Relaxed surfaces of TiIr2 (Cmmm)

Miller indices refer to the conventional cell with roughly a = 11.9 Å, b = 3.9 Å, c = 3.8 Å. A slab's termination, or an adsorbate's site, needn't be the most stable one. Unless it was free, the lattice is the bulk crystal's, which may come from another functional.

A (311) slab (16 Ir and 8 Ti atoms), relaxed in RPBE:
24
Lattice="5.4749 0 0 1.2938 7.2731 0 0 0 21.6228" pbc="T T F"
Ti 1.213 3.81 7.444
Ir 2.724 1.56 7.473
Ir 5.398 1.556 7.472
Ir 3.996 3.956 7.474
Ir 2.605 6.301 7.54
Ti 5.33 6.502 7.541
Ti 4.098 2.316 9.568
Ir 0.011 0.001 9.679
Ir 2.75 0.01 9.705
Ir 1.355 2.449 9.665
Ir 5.463 4.877 9.684
Ti 2.717 4.955 9.722
Ti 1.364 0.774 11.901
Ir 4.093 0.851 11.938
Ir 1.331 5.718 11.918
Ir 4.071 5.727 11.944
Ir 2.726 3.28 11.958
Ti 5.458 3.412 12.055
Ir 5.56 1.772 14.149
Ti 5.52 6.5 14.082
Ir 2.77 6.7 14.082
Ti 2.869 1.918 14.179
Ir 1.357 4.168 14.15
Ir 4.158 4.172 14.151

A (311) slab with F added as an adsorbate (1 F, 16 Ir and 8 Ti atoms), relaxed in RPBE with the first 12 atoms held:
25
Lattice="5.4749 0 0 1.2938 7.2731 0 0 0 21.6228" pbc="T T F"
Ir 2.724 1.56 6.223
Ir 5.398 1.556 6.222
Ti 1.213 3.81 6.194
Ir 3.996 3.956 6.224
Ir 2.605 6.301 6.29
Ti 5.33 6.502 6.291
Ti 4.098 2.316 8.318
Ir 0.011 0.001 8.429
Ir 1.355 2.449 8.415
Ir 5.463 4.877 8.434
Ir 2.75 0.01 8.455
Ti 2.717 4.955 8.472
Ti 1.384 0.799 10.637
Ir 4.061 0.83 10.741
Ir 2.769 3.287 10.697
Ti 5.487 3.431 10.748
Ir 1.347 5.734 10.669
Ir 4.082 5.724 10.694
Ir 5.706 1.799 12.781
Ir 2.653 6.62 12.795
Ir 4.186 4.127 12.876
Ir 1.381 4.169 12.873
Ti 5.536 6.503 12.934
Ti 2.92 1.904 13.054
F 3.403 0.418 14.381

A (311) slab with F added as an adsorbate (1 F, 16 Ir and 8 Ti atoms), relaxed in RPBE with the first 12 atoms held:
25
Lattice="5.4749 0 0 1.2938 7.2731 0 0 0 21.6228" pbc="T T F"
Ir 2.724 1.56 6.223
Ir 5.398 1.556 6.222
Ti 1.213 3.81 6.194
Ir 3.996 3.956 6.224
Ir 2.605 6.301 6.29
Ti 5.33 6.502 6.291
Ti 4.098 2.316 8.318
Ir 0.011 0.001 8.429
Ir 1.355 2.449 8.415
Ir 5.463 4.877 8.434
Ir 2.75 0.01 8.455
Ti 2.717 4.955 8.472
Ti 1.409 0.81 10.698
Ir 4.101 0.858 10.682
Ir 2.76 3.275 10.711
Ir 1.347 5.728 10.657
Ir 4.083 5.725 10.684
Ti 5.49 3.437 10.751
Ir 5.587 1.785 12.822
Ti 5.529 6.55 12.808
Ir 2.772 6.657 12.824
Ir 1.367 4.179 12.866
Ir 4.161 4.156 12.867
Ti 2.785 1.934 13.365
F 2.947 1.709 15.138
